Relaxed structures from a DFT study of a Si dangling bond (backed by three O) near the interface of SiO2 on Si(001) (model 2)

They can include metastable forms and reference structures, such as a clean host or a free molecule. Learned potentials proposed many of the starting structures, and made any amorphous part.

A reaction's end (FH6O84Si167, net moment 1 μB), relaxed in r2SCAN:
258
Lattice="12.1738 0 0 0 12.1738 0 0.0833 -0.0539 29.9199" pbc="T T T"
H 12.081 8.173 0.033
Si 9.049 6.938 0.217
Si 7.025 10.75 0.553
Si 4.094 5.245 0.669
O 7.84 7.935 0.653
Si 0.931 0.415 0.827
O 8.574 5.559 0.916
O 3.847 6.797 1.047
H 3.518 1.237 1.092
Si 10.056 3.01 1.103
Si 11.148 7.744 1.092
O 2.039 11.421 1.126
Si 4.903 1.762 1.219
Si 0.017 4.089 1.228
Si 10.902 11.634 1.23
Si 7.311 8.836 1.947
O 2.98 9.101 1.865
Si 6.138 0.058 2.22
Si 8.724 4.589 2.237
Si 1.132 2.331 2.307
Si 4.729 3.759 2.371
Si 3.533 7.652 2.409
Si 2.506 10.562 2.445
Si 9.912 1.138 2.468
Si 12.053 6.065 2.463
Si 10.983 9.654 2.452
Si 6.732 4.269 3.535
Si 5.58 7.999 3.501
Si 7.926 0.658 3.636
Si 9.026 9.185 3.618
Si 4.341 11.495 3.614
Si 2.957 3 3.688
Si 1.795 6.676 3.704
Si 10.264 5.46 3.816
Si 0.629 10.22 3.818
Si 11.635 1.802 3.872
Si 6.12 6.124 4.89
Si 3.675 1.16 4.98
Si 7.303 2.475 4.988
Si 9.64 7.348 5.044
Si 4.933 9.711 5.012
Si 8.488 10.989 5.016
Si 2.388 4.836 5.052
Si 0.044 12.099 5.13
Si 10.96 3.652 5.152
Si 1.214 8.43 5.166
Si 4.287 5.477 6.309
Si 1.89 0.558 6.42
Si 5.485 1.824 6.354
Si 9.105 3.029 6.427
Si 7.853 6.697 6.398
Si 11.499 7.881 6.439
Si 3.097 9.091 6.401
Si 6.7 10.355 6.403
Si 10.332 11.532 6.406
Si 0.609 4.262 6.482
Si 6.096 0.006 7.743
Si 4.878 3.656 7.72
Si 3.674 7.266 7.747
Si 9.736 1.19 7.762
Si 1.246 2.392 7.771
Si 8.498 4.87 7.765
Si 12.142 6.082 7.818
Si 7.277 8.525 7.764
Si 10.937 9.722 7.783
Si 2.479 10.914 7.776
Si 7.922 0.575 9.114
Si 11.58 1.772 9.12
Si 3.065 3.03 9.118
Si 6.685 4.245 9.129
Si 1.832 6.707 9.125
Si 5.462 7.912 9.132
Si 9.106 9.111 9.123
Si 0.619 10.327 9.116
Si 4.291 11.564 9.123
Si 10.317 5.454 9.155
Si 3.665 1.196 10.493
Si 7.291 2.383 10.466
Si 10.943 3.595 10.469
Si 2.442 4.866 10.46
Si 6.095 6.095 10.479
Si 9.726 7.31 10.493
Si 1.224 8.53 10.509
Si 4.872 9.749 10.493
Si 8.527 10.937 10.491
Si 12.193 12.126 10.514
Si 9.118 2.955 11.818
Si 0.602 4.242 11.795
Si 4.27 5.476 11.822
Si 6.7 10.357 11.846
Si 1.857 0.552 11.877
Si 5.486 1.783 11.865
Si 7.91 6.723 11.856
Si 11.545 7.933 11.857
Si 3.044 9.177 11.867
Si 10.362 11.492 11.871
Si 1.254 2.428 13.14
Si 8.503 4.82 13.099
Si 12.123 6.066 13.133
Si 3.683 7.328 13.149
Si 9.711 1.124 13.207
Si 4.908 3.651 13.176
Si 7.355 8.593 13.229
Si 10.981 9.71 13.326
Si 6.035 12.116 13.264
Si 2.428 10.933 13.352
Si 11.598 1.78 14.446
Si 1.796 6.732 14.393
Si 3.091 3.024 14.5
Si 6.738 4.266 14.534
Si 10.272 5.428 14.47
Si 5.518 7.944 14.514
Si 7.871 0.511 14.599
Si 9.148 9.146 14.715
Si 4.268 11.49 14.75
Si 0.598 10.329 14.774
Si 2.547 4.965 15.687
Si 7.395 2.437 15.849
Si 10.967 3.589 15.765
Si 6.353 6.196 15.826
Si 9.405 7.098 15.896
Si 12.152 0.13 16.019
Si 3.679 1.271 15.964
Si 1.147 8.336 16.001
Si 4.851 9.556 16.11
Si 8.494 10.976 16.153
O 7.866 6.647 16.463
Si 0.617 4.449 16.927
Si 4.221 6.021 17.028
Si 10.086 0.296 17.24
Si 5.573 1.98 17.205
Si 9.347 2.61 17.17
Si 11.485 7.246 17.163
Si 1.808 0.884 17.339
Si 3.21 8.21 17.291
Si 6.747 9.941 17.523
O 12.139 5.81 17.602
O 5.327 3.319 18.104
H 2.183 11.935 18.239
O 6.038 0.853 18.286
Si 1.472 2.972 18.485
O 9.137 3.371 18.648
O 11.329 7.941 18.631
Si 4.264 4.39 18.691
O 2.995 8.53 18.908
O 2.892 3.584 19.032
Si 6.04 11.587 18.995
O 10.022 10.148 19.1
Si 7.238 8.403 19.358
Si 10.538 11.655 19.367
O 6.251 7.099 19.492
O 8.805 7.906 19.512
Si 10.248 8.633 19.572
O 4.563 11.346 19.64
O 0.499 2.895 19.794
O 12.109 11.725 19.837
O 4.851 4.923 20.108
Si 8.927 3.199 20.238
O 7.103 11.658 20.244
O 7.959 1.93 20.513
Si 2.945 8.329 20.507
Si 5.37 6.349 20.646
H 6.946 9.199 20.575
O 9.706 12.112 20.728
O 2.377 0.041 20.854
Si 8.171 0.416 20.967
O 10.332 2.861 20.961
O 8.251 4.472 20.979
O 4.073 7.269 21.009
O 1.441 7.925 20.977
O 10.963 8.72 21.028
Si 3.695 11.257 20.987
Si 0.794 -0.03 21.148
Si 11.919 2.757 21.195
O 3.228 9.739 21.239
Si 12.185 7.908 21.716
O 0.184 1.313 21.801
O 11.685 6.384 21.802
O 6.308 5.984 21.928
O 4.605 11.691 22.243
O 0.136 3.866 22.287
Si 7.34 4.782 22.297
O 0.595 10.986 22.261
F 7.994 0.274 22.539
O 6.607 3.399 22.749
Si 12.004 5.295 22.945
H 10.371 11.218 22.864
O 0.104 8.624 23.209
Si 0.156 10.183 23.545
O 8.242 5.244 23.57
O 4.964 1.577 23.749
O 1.137 5.821 23.711
O 10.671 10.82 23.707
Si 4.619 0.011 23.773
O 10.808 5.311 24.013
Si 6.107 2.649 24.095
O 3.149 11.904 24.405
Si 9.413 4.81 24.605
O 9.535 3.19 24.695
O 5.718 11.419 24.662
O 8.207 10.613 24.839
O 7.309 1.869 24.872
O 0.953 10.55 24.875
O 3.229 5.229 24.983
O 5.597 6.362 24.953
O 6.301 8.886 24.951
O 5.475 3.757 25.066
Si 9.669 11.15 25.113
O 9.662 0.573 25.218
Si 1.649 5.416 25.178
Si 6.694 10.384 25.391
Si 8.815 1.966 25.451
Si 4.728 5.106 25.493
Si 2.409 11.005 25.514
O 0.967 3.988 25.582
Si 6.038 7.602 25.886
O 3.284 9.705 25.89
O 9.19 5.464 26.067
O 10.473 10.193 26.095
O 1.29 6.63 26.192
O 2.913 2.489 26.53
O 7.38 7.259 26.712
O 0.455 1.567 26.799
Si 1.375 2.931 26.754
O 4.849 7.918 26.932
O 2.164 11.79 26.89
O 8.805 2.268 27.023
O 6.665 10.521 27.01
O 4.703 5.164 27.107
H 3.617 2.64 27.172
Si 8.263 6.026 27.277
Si 3.723 9.001 27.304
O 12.034 8.51 27.468
Si 11.166 9.884 27.55
Si 1.097 7.421 27.597
Si 0.91 0.263 27.682
O 7.275 4.816 27.73
O 12.024 11.225 27.83
O 2.423 8.294 27.944
O 5.409 2.917 28.064
O 1.128 3.708 28.126
Si 5.744 4.51 28.146
O 5.505 0.299 28.253
O 4.4 10.072 28.317
Si 5.825 10.874 28.395
O 9.261 0.162 28.453
Si 8.876 1.738 28.539
O 9.137 6.584 28.519
O 9.966 9.818 28.644
O 0.907 6.273 28.728
Si 5.85 1.682 29.041
O 1.271 0.768 29.17
O 7.447 1.848 29.27
Si 1.3 4.779 29.308
O 9.887 2.645 29.402
Si 9.377 11.099 29.55
O 5.477 5.129 29.601
O 2.877 4.718 29.732

A reaction's end (FH6O84Si167, net moment 1 μB), relaxed in r2SCAN:
258
Lattice="12.1738 0 0 0 12.1738 0 0.0833 -0.0539 29.9199" pbc="T T T"
H 12.121 8.183 0.052
Si 9.064 6.953 0.198
Si 7.031 10.751 0.538
Si 4.104 5.249 0.66
O 7.847 7.935 0.656
Si 0.933 0.411 0.813
O 8.602 5.577 0.916
O 3.857 6.8 1.05
H 3.517 1.233 1.117
Si 10.056 3.011 1.077
Si 11.16 7.757 1.084
O 2.042 11.423 1.136
Si 4.902 1.761 1.214
Si 0.019 4.097 1.212
Si 10.909 11.647 1.257
Si 7.313 8.843 1.935
O 2.982 9.101 1.878
Si 6.142 0.056 2.207
Si 8.731 4.593 2.221
Si 1.129 2.337 2.293
Si 4.733 3.761 2.363
Si 3.536 7.65 2.407
Si 2.509 10.565 2.449
Si 9.916 1.155 2.474
Si 12.05 6.069 2.456
Si 10.99 9.656 2.46
Si 6.736 4.274 3.526
Si 5.583 8.001 3.5
Si 7.926 0.663 3.629
Si 9.028 9.189 3.615
Si 4.349 11.497 3.61
Si 2.953 3.007 3.675
Si 1.791 6.677 3.698
Si 10.269 5.459 3.813
Si 0.632 10.223 3.823
Si 11.642 1.815 3.869
Si 6.126 6.127 4.89
Si 3.674 1.165 4.97
Si 7.305 2.48 4.984
Si 2.388 4.84 5.046
Si 9.635 7.35 5.039
Si 4.935 9.714 5.011
Si 8.488 10.995 5.011
Si 0.044 12.108 5.123
Si 10.968 3.658 5.152
Si 1.218 8.43 5.163
Si 5.484 1.831 6.345
Si 4.288 5.48 6.304
Si 1.89 0.564 6.413
Si 9.108 3.035 6.421
Si 7.853 6.704 6.399
Si 11.497 7.887 6.428
Si 3.099 9.094 6.399
Si 6.701 10.36 6.4
Si 10.331 11.54 6.398
Si 0.613 4.271 6.481
Si 6.093 0.013 7.734
Si 4.879 3.66 7.712
Si 3.677 7.272 7.742
Si 9.735 1.194 7.758
Si 1.247 2.399 7.767
Si 8.497 4.874 7.761
Si 12.139 6.09 7.814
Si 7.276 8.531 7.764
Si 10.934 9.728 7.776
Si 2.48 10.921 7.77
Si 7.918 0.584 9.108
Si 11.582 1.778 9.115
Si 3.065 3.038 9.112
Si 6.685 4.25 9.122
Si 1.83 6.714 9.118
Si 5.462 7.918 9.129
Si 9.105 9.12 9.122
Si 0.618 10.333 9.11
Si 4.29 11.572 9.117
Si 10.316 5.461 9.152
Si 3.666 1.204 10.49
Si 7.287 2.39 10.464
Si 10.942 3.599 10.461
Si 2.44 4.874 10.455
Si 6.097 6.1 10.474
Si 9.723 7.317 10.488
Si 1.223 8.536 10.503
Si 4.869 9.758 10.489
Si 8.524 10.946 10.488
Si 12.193 12.134 10.508
Si 9.115 2.96 11.812
Si 0.599 4.249 11.786
Si 4.271 5.483 11.815
Si 6.695 10.368 11.842
Si 1.857 0.566 11.872
Si 5.483 1.791 11.866
Si 7.908 6.73 11.851
Si 11.542 7.939 11.851
Si 3.042 9.187 11.863
Si 10.361 11.503 11.869
Si 1.247 2.44 13.138
Si 8.498 4.824 13.091
Si 12.121 6.07 13.127
Si 3.686 7.336 13.139
Si 9.71 1.135 13.21
Si 4.901 3.658 13.174
Si 7.349 8.6 13.22
Si 10.977 9.721 13.321
Si 2.429 10.944 13.348
Si 6.034 12.127 13.264
Si 11.597 1.794 14.45
Si 1.799 6.738 14.376
Si 3.08 3.037 14.499
Si 6.739 4.265 14.528
Si 10.269 5.427 14.463
Si 5.515 7.958 14.51
Si 7.87 0.517 14.601
Si 9.134 9.165 14.705
Si 4.267 11.499 14.749
Si 0.597 10.346 14.764
Si 2.54 4.981 15.689
Si 10.969 3.601 15.775
Si 6.35 6.2 15.815
Si 7.398 2.443 15.855
Si 9.4 7.111 15.871
Si 12.147 0.143 16.017
Si 3.667 1.281 15.96
Si 1.156 8.347 15.97
Si 4.859 9.568 16.117
Si 8.488 10.984 16.162
O 7.865 6.651 16.435
Si 0.607 4.486 16.948
Si 4.219 6.029 17.03
Si 11.483 7.29 17.13
Si 5.563 1.985 17.2
Si 9.352 2.605 17.187
Si 10.102 0.275 17.256
Si 1.794 0.907 17.34
Si 3.207 8.221 17.288
Si 6.749 9.951 17.546
O 12.121 5.855 17.603
O 5.305 3.327 18.084
H 2.16 11.952 18.233
O 6.026 0.846 18.255
Si 1.451 2.995 18.503
O 11.329 8.098 18.523
O 9.14 3.381 18.645
Si 4.257 4.398 18.701
O 2.995 8.529 18.893
O 2.877 3.603 19.038
Si 6.021 11.603 19.02
O 9.884 10.17 19.19
O 8.836 7.843 19.428
Si 7.281 8.384 19.356
Si 10.486 11.656 19.417
O 6.254 7.113 19.491
Si 10.239 8.649 19.559
O 4.529 11.371 19.62
O 0.453 2.903 19.778
O 12.058 11.666 19.871
O 4.865 4.934 20.1
Si 8.9 3.219 20.243
O 7.072 11.687 20.263
O 7.881 1.986 20.481
Si 2.934 8.329 20.502
H 7.053 9.196 20.573
O 9.651 0.09 20.674
Si 5.376 6.363 20.652
O 2.328 0.036 20.803
O 1.44 7.902 20.945
Si 8.111 0.479 21.04
O 10.303 2.894 20.971
O 8.234 4.507 20.971
O 4.072 7.272 20.993
O 10.985 8.678 20.98
Si 3.651 11.273 20.97
Si 11.89 2.745 21.198
O 3.233 9.74 21.214
Si 0.753 12.099 21.183
Si 12.193 7.904 21.727
O 0.158 1.303 21.777
O 11.707 6.368 21.792
O 6.306 6.004 21.937
O 4.558 11.718 22.224
O 0.146 3.85 22.277
Si 7.326 4.786 22.299
O 0.67 10.974 22.313
O 6.542 3.416 22.711
Si 12.005 5.28 22.936
O 0.131 8.619 23.187
F 8.966 8.072 23.534
O 8.222 5.164 23.596
Si 12.234 10.192 23.57
O 4.941 1.582 23.747
O 1.14 5.792 23.714
Si 4.6 0.013 23.762
H 8.537 8.839 23.842
O 10.726 10.751 23.797
O 10.806 5.27 23.997
Si 6.096 2.649 24.067
O 3.154 11.9 24.427
Si 9.422 4.771 24.61
O 5.742 11.421 24.606
O 9.563 3.155 24.744
O 8.222 10.541 24.726
O 7.321 1.858 24.79
O 5.601 6.354 24.95
O 6.296 8.885 24.944
O 0.971 10.477 24.887
O 3.232 5.215 25
Si 9.728 11.077 25.023
O 5.488 3.746 25.075
O 9.605 0.506 25.237
Si 1.648 5.403 25.181
Si 6.722 10.392 25.34
Si 8.809 1.909 25.434
Si 4.737 5.096 25.49
Si 2.395 10.966 25.497
O 0.974 3.976 25.601
Si 6.048 7.597 25.875
O 3.328 9.7 25.882
O 9.211 5.444 26.071
O 1.289 6.62 26.195
O 10.294 10.169 26.23
O 2.916 2.451 26.551
O 7.394 7.256 26.698
O 0.458 1.55 26.806
Si 1.38 2.909 26.758
O 4.869 7.901 26.939
O 2.158 11.745 26.891
O 8.724 2.216 27.017
O 6.691 10.555 26.965
O 4.721 5.155 27.108
H 3.628 2.661 27.165
Si 8.284 6.029 27.259
Si 3.741 8.992 27.288
O 12.025 8.503 27.494
Si 1.098 7.43 27.585
Si 11.129 9.87 27.571
Si 0.905 0.229 27.666
O 7.3 4.828 27.749
O 12.003 11.211 27.84
O 2.433 8.296 27.931
O 5.441 2.919 28.073
O 1.141 3.69 28.138
Si 5.769 4.514 28.144
O 5.512 0.297 28.254
O 4.435 10.054 28.31
Si 5.846 10.873 28.35
O 9.279 0.149 28.491
Si 8.864 1.716 28.532
O 9.152 6.599 28.509
O 0.922 6.278 28.729
O 10.008 9.784 28.764
Si 5.861 1.677 29.039
O 1.269 0.744 29.162
O 7.454 1.815 29.312
Si 1.31 4.784 29.292
O 9.872 2.649 29.385
O 5.488 5.13 29.603
Si 9.395 11.094 29.583
O 2.881 4.716 29.745

A reaction's end (FH6O84Si167, net moment 1 μB), relaxed in r2SCAN:
258
Lattice="12.1738 0 0 0 12.1738 0 0.0833 -0.0539 29.9199" pbc="T T T"
H 12.123 8.183 0.054
Si 9.065 6.95 0.203
Si 7.025 10.749 0.538
Si 4.106 5.25 0.663
O 7.85 7.934 0.659
Si 0.935 0.412 0.813
O 8.603 5.576 0.926
H 3.53 1.233 1.114
Si 10.062 3.011 1.098
O 3.866 6.802 1.053
Si 11.162 7.757 1.086
O 2.044 11.425 1.139
Si 4.915 1.762 1.214
Si 0.024 4.099 1.218
Si 10.909 11.647 1.254
Si 7.316 8.843 1.936
O 2.986 9.102 1.881
Si 6.147 0.055 2.21
Si 8.733 4.594 2.231
Si 1.134 2.336 2.295
Si 4.737 3.76 2.365
Si 3.541 7.652 2.41
Si 2.513 10.566 2.45
Si 9.922 1.15 2.483
Si 12.054 6.071 2.46
Si 10.992 9.657 2.46
Si 6.737 4.274 3.532
Si 5.587 8.001 3.503
Si 7.929 0.662 3.634
Si 9.032 9.189 3.616
Si 4.353 11.498 3.611
Si 2.958 3.006 3.676
Si 1.796 6.678 3.7
Si 10.273 5.461 3.819
Si 0.635 10.223 3.823
Si 11.649 1.813 3.874
Si 6.128 6.127 4.893
Si 3.677 1.165 4.973
Si 7.308 2.479 4.987
Si 2.391 4.839 5.047
Si 9.638 7.352 5.042
Si 4.938 9.715 5.012
Si 8.491 10.993 5.014
Si 0.049 12.106 5.127
Si 10.972 3.657 5.155
Si 1.221 8.431 5.164
Si 5.487 1.83 6.347
Si 4.29 5.48 6.305
Si 1.895 0.563 6.415
Si 9.111 3.034 6.422
Si 7.855 6.704 6.401
Si 11.501 7.888 6.429
Si 3.103 9.094 6.4
Si 6.704 10.359 6.402
Si 10.335 11.539 6.4
Si 0.617 4.271 6.482
Si 6.096 0.012 7.736
Si 4.881 3.659 7.713
Si 3.679 7.272 7.742
Si 9.738 1.193 7.758
Si 1.25 2.398 7.768
Si 8.5 4.873 7.761
Si 12.142 6.089 7.814
Si 7.278 8.53 7.765
Si 10.937 9.728 7.778
Si 2.484 10.92 7.772
Si 7.921 0.583 9.108
Si 11.584 1.777 9.115
Si 3.067 3.037 9.113
Si 6.688 4.249 9.123
Si 1.832 6.714 9.118
Si 5.464 7.917 9.13
Si 9.108 9.119 9.122
Si 0.621 10.332 9.111
Si 4.293 11.571 9.118
Si 10.318 5.461 9.151
Si 3.668 1.203 10.489
Si 7.289 2.389 10.463
Si 10.943 3.598 10.46
Si 2.442 4.873 10.453
Si 6.099 6.099 10.474
Si 9.726 7.316 10.488
Si 1.225 8.535 10.503
Si 4.871 9.756 10.489
Si 8.526 10.944 10.488
Si 12.195 12.133 10.507
Si 9.117 2.959 11.811
Si 0.601 4.249 11.784
Si 4.273 5.482 11.813
Si 7.91 6.729 11.85
Si 6.697 10.367 11.841
Si 1.86 0.564 11.871
Si 5.485 1.79 11.864
Si 11.545 7.938 11.85
Si 3.043 9.185 11.863
Si 10.363 11.501 11.867
Si 1.249 2.439 13.133
Si 8.5 4.824 13.09
Si 12.123 6.07 13.126
Si 3.686 7.334 13.138
Si 9.712 1.133 13.207
Si 4.903 3.656 13.172
Si 7.351 8.599 13.219
Si 10.979 9.72 13.321
Si 2.43 10.943 13.347
Si 6.034 12.125 13.262
Si 11.6 1.792 14.444
Si 1.8 6.736 14.376
Si 3.08 3.037 14.494
Si 6.74 4.265 14.525
Si 10.271 5.428 14.46
Si 5.516 7.956 14.508
Si 7.871 0.516 14.596
Si 9.136 9.163 14.704
Si 4.267 11.498 14.747
Si 0.598 10.343 14.764
Si 2.542 4.979 15.687
Si 7.398 2.442 15.85
Si 10.972 3.599 15.767
Si 6.351 6.199 15.813
Si 9.402 7.11 15.871
Si 12.149 0.142 16.014
Si 3.663 1.281 15.955
Si 1.156 8.345 15.972
Si 4.856 9.564 16.114
Si 8.487 10.983 16.157
O 7.867 6.65 16.435
Si 0.609 4.478 16.944
Si 4.221 6.028 17.027
Si 11.485 7.282 17.131
Si 10.101 0.279 17.246
Si 5.56 1.983 17.19
Si 9.353 2.612 17.178
Si 1.795 0.904 17.341
Si 3.207 8.217 17.29
Si 6.746 9.946 17.54
O 12.123 5.847 17.598
O 5.31 3.325 18.077
O 6.015 0.836 18.241
H 2.163 11.946 18.23
Si 1.452 2.991 18.504
O 11.335 8.075 18.535
O 9.145 3.4 18.632
Si 4.261 4.394 18.695
O 2.994 8.52 18.896
O 2.881 3.602 19.03
Si 6.007 11.594 19.007
O 9.901 10.161 19.171
O 8.832 7.843 19.427
Si 7.277 8.384 19.353
Si 10.492 11.651 19.397
O 6.253 7.113 19.5
Si 10.241 8.641 19.555
O 4.522 11.353 19.618
O 0.464 2.911 19.787
O 12.057 11.674 19.864
O 4.868 4.928 20.095
Si 8.905 3.228 20.228
O 7.052 11.698 20.254
O 7.885 1.993 20.453
Si 2.932 8.323 20.505
O 9.638 0.07 20.649
H 7.055 9.203 20.567
Si 5.373 6.356 20.655
O 2.328 0.027 20.805
H 4.801 2.037 20.779
O 1.434 7.902 20.946
Si 8.114 0.489 20.956
O 10.303 2.877 20.952
O 8.241 4.507 20.971
O 4.066 7.26 20.996
O 10.968 8.666 20.987
Si 3.653 11.266 20.976
Si 11.889 2.74 21.199
O 3.232 9.732 21.218
Si 0.752 12.094 21.181
Si 12.189 7.902 21.73
O 0.157 1.298 21.777
O 11.702 6.365 21.799
O 6.301 5.986 21.939
O 4.562 11.705 22.227
O 0.122 3.844 22.287
Si 7.341 4.787 22.308
O 0.657 10.959 22.299
F 7.909 0.4 22.517
O 6.612 3.402 22.756
Si 12.005 5.279 22.944
O 0.111 8.617 23.191
O 8.25 5.239 23.576
Si 12.22 10.196 23.569
O 4.967 1.571 23.744
O 1.148 5.787 23.708
Si 4.605 0.005 23.768
O 10.711 10.746 23.785
O 10.816 5.291 24.018
Si 6.113 2.636 24.1
O 3.143 11.911 24.414
Si 9.421 4.784 24.608
O 5.708 11.399 24.636
O 9.533 3.169 24.703
O 8.208 10.617 24.78
O 7.306 1.868 24.891
O 0.964 10.486 24.878
O 3.226 5.233 25.014
O 5.604 6.355 24.956
O 6.309 8.879 24.951
Si 9.721 11.096 25.019
O 5.466 3.749 25.065
O 9.653 0.535 25.231
Si 1.642 5.409 25.185
Si 8.83 1.916 25.442
Si 6.726 10.388 25.35
Si 4.733 5.102 25.495
Si 2.389 10.976 25.489
O 0.966 3.981 25.603
Si 6.044 7.602 25.883
O 3.315 9.707 25.881
O 9.2 5.449 26.07
O 1.265 6.625 26.19
O 10.315 10.187 26.218
O 2.914 2.465 26.537
O 7.38 7.246 26.72
O 0.452 1.557 26.813
Si 1.377 2.913 26.759
O 4.856 7.906 26.938
O 2.152 11.757 26.882
O 8.81 2.249 27.023
O 6.67 10.53 26.983
O 4.723 5.159 27.113
H 3.623 2.641 27.165
Si 8.275 6.02 27.27
Si 3.729 8.997 27.286
O 12.014 8.505 27.496
Si 1.086 7.433 27.585
Si 11.127 9.879 27.568
Si 0.904 0.233 27.669
O 7.3 4.81 27.754
O 2.422 8.296 27.927
O 12.008 11.212 27.856
O 5.424 2.915 28.072
O 1.147 3.693 28.14
Si 5.765 4.508 28.146
O 5.505 0.293 28.263
O 4.412 10.056 28.32
Si 5.83 10.865 28.356
O 9.281 0.155 28.493
Si 8.885 1.727 28.532
O 9.15 6.586 28.516
O 0.916 6.279 28.728
O 10 9.789 28.756
Si 5.865 1.676 29.034
O 1.276 0.748 29.164
O 7.459 1.831 29.282
Si 1.309 4.788 29.294
O 9.883 2.646 29.408
O 5.49 5.124 29.606
Si 9.389 11.096 29.579
O 2.879 4.724 29.751
